Relaxed structures: R-3m Ba2NF(10-14) on P-4m2 InGaP2(001) [zincblende (100)]

2 cells of Ba2NF(10-14) on 4 of InGaP2(001), with [1-210] along [010]; the film is strained by +0.2% and −0.6% in the plane and +0.3% along its normal. The learned potential PET-MAD placed the film on the substrate, for up to three pairs of terminations. DFT then relaxed up to 6 Å on each side of the interface, with the rest of the substrate held and the rest of the film rigid, and the same atoms of each slab alone.

The interface (32 Ba, 16 F, 16 Ga, 16 In, 16 N and 32 P atoms), relaxed in r2SCAN+rVV10:
128
Lattice="0 7.9693 0 -7.9693 0 0 0 0 57.6" pbc="T T F"
Ga -5.976 1.992 7.099
Ga -1.991 5.976 7.099
P -1.993 0.193 7.184
P -1.99 3.791 7.185
P -5.978 4.178 7.184
P -5.975 7.776 7.185
In -3.985 3.983 8.823
In -0.001 3.982 8.825
In -3.985 7.967 8.825
In -0.001 7.968 8.823
P -3.982 1.99 10.384
P -0.002 1.989 10.384
P -7.967 5.975 10.384
P -3.987 5.973 10.384
Ga -5.977 1.992 11.681
Ga -1.992 1.992 11.681
Ga -5.977 5.977 11.681
Ga -1.992 5.977 11.681
P -5.977 0 12.987
P -1.992 0 12.987
P -5.977 3.985 12.987
P -1.992 3.985 12.987
In -3.985 0 14.535
In 0 0 14.535
In -3.985 3.985 14.535
In 0 3.985 14.535
P -3.985 1.992 16.084
P 0 1.992 16.084
P -3.985 5.977 16.084
P 0 5.977 16.084
Ga -5.977 1.992 17.39
Ga -1.992 1.992 17.39
Ga -5.977 5.977 17.39
Ga -1.992 5.977 17.39
P -5.977 0 18.696
P -1.992 0 18.696
P -5.977 3.985 18.696
P -1.992 3.985 18.696
In -3.985 0 20.245
In 0 0 20.245
In -3.985 3.985 20.245
In 0 3.985 20.245
P -3.985 1.992 21.793
P 0 1.992 21.793
P -3.985 5.977 21.793
P 0 5.977 21.793
Ga -5.977 1.992 23.099
Ga -1.992 1.992 23.099
Ga -5.977 5.977 23.099
Ga -1.992 5.977 23.099
P -5.995 0.001 24.425
P -1.994 0.005 24.396
P -5.984 3.981 24.42
P -1.978 3.979 24.399
In -3.968 0.141 25.95
In -3.955 3.913 25.949
In -0.045 0.08 25.988
In -0.022 3.848 25.987
Ga -6.016 5.976 27.478
P -3.825 6.019 27.513
P -4.1 2.029 27.621
P -0.235 5.94 27.558
P -7.776 1.958 27.66
Ga -1.955 2.024 28.565
Ba -4.078 0.058 30.413
N -1.994 2.087 30.408
Ba -3.832 4.242 30.371
Ba -0.237 7.773 30.543
Ba -7.921 3.99 30.592
F -5.969 6.006 30.746
F -5.769 2.415 30.916
N -2.282 6.296 30.915
Ba -1.916 1.98 33.194
F -4.124 0.09 33.277
F -4.013 4.005 33.251
N -0.115 3.975 33.28
N -0.03 0.042 33.384
Ba -1.993 6 33.384
Ba -6.137 2.023 33.473
Ba -6.157 6.018 33.472
Ba -7.953 0.042 36.138
Ba -7.953 4.027 36.138
N -6.073 2.034 36.22
F -2.089 2.034 36.22
N -6.073 6.019 36.22
F -2.089 6.019 36.22
Ba -4.194 0.042 36.301
Ba -4.194 4.027 36.301
Ba -5.991 2.034 38.971
Ba -5.991 6.019 38.971
N -4.112 0.042 39.052
F -0.127 0.042 39.052
Ba -2.232 2.034 39.134
N -4.112 4.027 39.052
F -0.127 4.027 39.052
Ba -2.232 6.019 39.134
Ba -4.03 0.042 41.803
Ba -4.03 4.027 41.803
F -6.135 2.034 41.885
N -2.15 2.034 41.885
F -6.135 6.019 41.885
N -2.15 6.019 41.885
Ba -0.27 0.042 41.966
Ba -0.27 4.027 41.966
Ba -2.068 2.034 44.636
Ba -2.068 6.019 44.636
F -4.173 0.042 44.717
N -0.188 0.042 44.717
F -4.173 4.027 44.717
N -0.188 4.027 44.717
Ba -6.278 2.034 44.799
Ba -6.278 6.019 44.799
Ba -0.148 0.044 47.495
Ba -0.148 4.028 47.495
Ba -4.374 0.046 47.625
N -6.278 2.034 47.602
Ba -4.374 4.03 47.625
N -6.278 6.019 47.602
F -2.257 2.029 47.718
F -2.257 6.014 47.718
N -4.219 0.037 50.165
N -4.219 4.021 50.165
F -0.362 0.029 50.327
Ba -6.157 2.04 50.285
F -0.362 4.013 50.327
Ba -6.157 6.025 50.285
Ba -2.532 2.029 50.519
Ba -2.532 6.013 50.519

The strained slab of R-3m Ba2NF(10-14) alone (32 Ba, 16 F and 16 N atoms), relaxed in r2SCAN+rVV10:
64
Lattice="0 7.9693 0 -7.9693 0 0 0 0 33.6" pbc="T T F"
Ba -3.897 0.031 6.8
Ba -3.896 4.017 6.799
Ba -0.254 0.024 6.998
F -6.051 2.031 6.999
Ba -0.252 4.009 6.999
F -6.046 6.016 7
N -2.205 2.027 7.154
N -2.203 6.013 7.153
F -4.142 0.028 9.54
F -4.142 4.013 9.539
N -0.109 0.025 9.659
Ba -2.041 2.021 9.69
N -0.109 4.01 9.658
Ba -2.041 6.005 9.69
Ba -6.221 2.018 9.764
Ba -6.221 6.003 9.765
Ba -0.065 0.023 12.472
Ba -0.065 4.008 12.472
Ba -4.275 0.023 12.635
N -6.155 2.015 12.553
F -2.17 2.015 12.553
Ba -4.275 4.008 12.635
N -6.155 6 12.553
F -2.17 6 12.553
Ba -6.073 2.015 15.304
Ba -6.073 6 15.304
N -4.193 0.023 15.386
F -0.208 0.023 15.386
N -4.193 4.008 15.386
F -0.208 4.008 15.386
Ba -2.313 2.015 15.467
Ba -2.313 6 15.467
Ba -4.111 0.023 18.136
Ba -4.111 4.008 18.136
F -6.216 2.015 18.218
N -2.231 2.015 18.218
F -6.216 6 18.218
N -2.231 6 18.218
Ba -0.351 0.023 18.3
Ba -0.351 4.008 18.3
Ba -2.149 2.015 20.969
Ba -2.149 6 20.969
F -4.254 0.023 21.05
N -0.27 0.023 21.051
Ba -6.359 2.015 21.132
F -4.254 4.008 21.05
N -0.27 4.008 21.051
Ba -6.359 6 21.132
Ba -0.23 0.025 23.828
Ba -0.23 4.009 23.828
N -6.359 2.015 23.935
N -6.359 6 23.935
Ba -4.456 0.027 23.958
Ba -4.456 4.011 23.958
F -2.338 2.01 24.052
F -2.338 5.995 24.052
N -4.3 0.018 26.498
N -4.3 4.002 26.498
Ba -6.239 2.021 26.618
Ba -6.239 6.006 26.618
F -0.443 0.01 26.66
F -0.443 3.994 26.66
Ba -2.613 2.01 26.852
Ba -2.613 5.994 26.852

The interface (32 Ba, 16 F, 16 Ga, 16 In, 16 N and 32 P atoms), relaxed in r2SCAN+rVV10:
128
Lattice="0 7.9693 0 -7.9693 0 0 0 0 57.6" pbc="T T F"
In -0.005 0.008 7.11
In -3.99 3.993 7.11
P -3.988 1.636 7.447
P -0.003 2.363 7.447
P -0.003 5.621 7.447
P -3.988 6.348 7.447
Ga -5.981 1.993 8.838
Ga -1.998 1.993 8.838
Ga -5.983 5.978 8.838
Ga -1.997 5.978 8.838
P -5.991 0 10.17
P -1.978 0 10.171
P -5.963 3.985 10.171
P -2.006 3.985 10.17
In -3.985 0 11.717
In 0 0 11.717
In -3.985 3.985 11.717
In 0 3.985 11.717
P -3.985 1.992 13.265
P 0 1.992 13.265
P -3.985 5.977 13.265
P 0 5.977 13.265
Ga -5.977 1.992 14.572
Ga -1.992 1.992 14.572
Ga -5.977 5.977 14.572
Ga -1.992 5.977 14.572
P -5.977 0 15.878
P -1.992 0 15.878
P -5.977 3.985 15.878
P -1.992 3.985 15.878
In -3.985 0 17.426
In 0 0 17.426
In -3.985 3.985 17.426
In 0 3.985 17.426
P -3.985 1.992 18.975
P 0 1.992 18.975
P -3.985 5.977 18.975
P 0 5.977 18.975
Ga -5.977 1.992 20.281
Ga -1.992 1.992 20.281
Ga -5.977 5.977 20.281
Ga -1.992 5.977 20.281
P -5.977 0 21.587
P -1.992 0 21.587
P -5.977 3.985 21.587
P -1.992 3.985 21.587
In -3.985 0 23.136
In 0 0 23.136
In -3.985 3.985 23.136
In 0 3.985 23.136
P -7.967 2.003 24.66
P -3.983 1.971 24.712
P -7.961 5.964 24.668
P -3.979 5.995 24.715
Ga -6.029 2.05 26.015
Ga -1.935 2.076 26.015
Ga -6.018 5.895 26.027
Ga -1.934 5.912 26.02
P -1.581 0.015 27.423
P -5.701 3.957 27.401
P -2.291 3.991 27.387
P -6.371 7.959 27.417
In -3.976 0.045 27.471
In -0.019 3.919 28.397
Ba -5.773 5.776 30.313
Ba -1.991 6.04 30.439
Ba -2.333 2.303 30.524
N -0.007 3.951 30.484
Ba -6.05 1.944 30.618
F -4.011 7.967 30.659
F -7.644 7.727 30.88
N -3.781 4.339 30.965
Ba -0.087 3.889 33.201
N -6.031 2.03 33.26
N -2.032 2.013 33.346
F -6.054 5.983 33.278
F -1.941 6.07 33.289
Ba -4.018 0.136 33.438
Ba -0.044 0.135 33.446
Ba -4.053 3.964 33.41
Ba -6.008 1.942 36.125
Ba -2.024 1.942 36.125
N -4.016 0.062 36.207
N -0.031 0.062 36.207
F -4.016 4.047 36.207
F -0.031 4.047 36.207
Ba -6.008 6.152 36.288
Ba -2.024 6.152 36.288
F -6.008 2.085 39.039
F -2.024 2.085 39.039
N -6.008 6.07 39.039
N -2.024 6.07 39.039
Ba -4.016 7.95 38.957
Ba -0.031 7.95 38.957
Ba -4.016 4.19 39.121
Ba -0.031 4.19 39.121
Ba -6.008 5.988 41.79
Ba -2.024 5.988 41.79
F -4.016 0.124 41.871
F -0.031 0.124 41.871
N -4.016 4.108 41.872
N -0.031 4.108 41.872
Ba -6.008 2.228 41.953
Ba -2.024 2.228 41.953
Ba -4.016 4.026 44.622
Ba -0.031 4.026 44.622
N -6.008 2.146 44.704
N -2.024 2.146 44.704
F -6.008 6.131 44.704
F -2.024 6.131 44.704
Ba -4.016 0.267 44.785
Ba -0.031 0.267 44.785
Ba -6.01 2.107 47.482
Ba -2.025 2.107 47.482
N -4.016 0.267 47.588
N -0.031 0.267 47.588
Ba -6.012 6.333 47.611
Ba -2.027 6.333 47.611
F -4.011 4.215 47.705
F -0.026 4.215 47.705
N -6.003 6.177 50.152
N -2.018 6.177 50.152
Ba -4.022 0.146 50.271
Ba -0.037 0.146 50.271
F -5.995 2.32 50.314
F -2.01 2.32 50.314
Ba -4.01 4.49 50.506
Ba -0.026 4.49 50.506
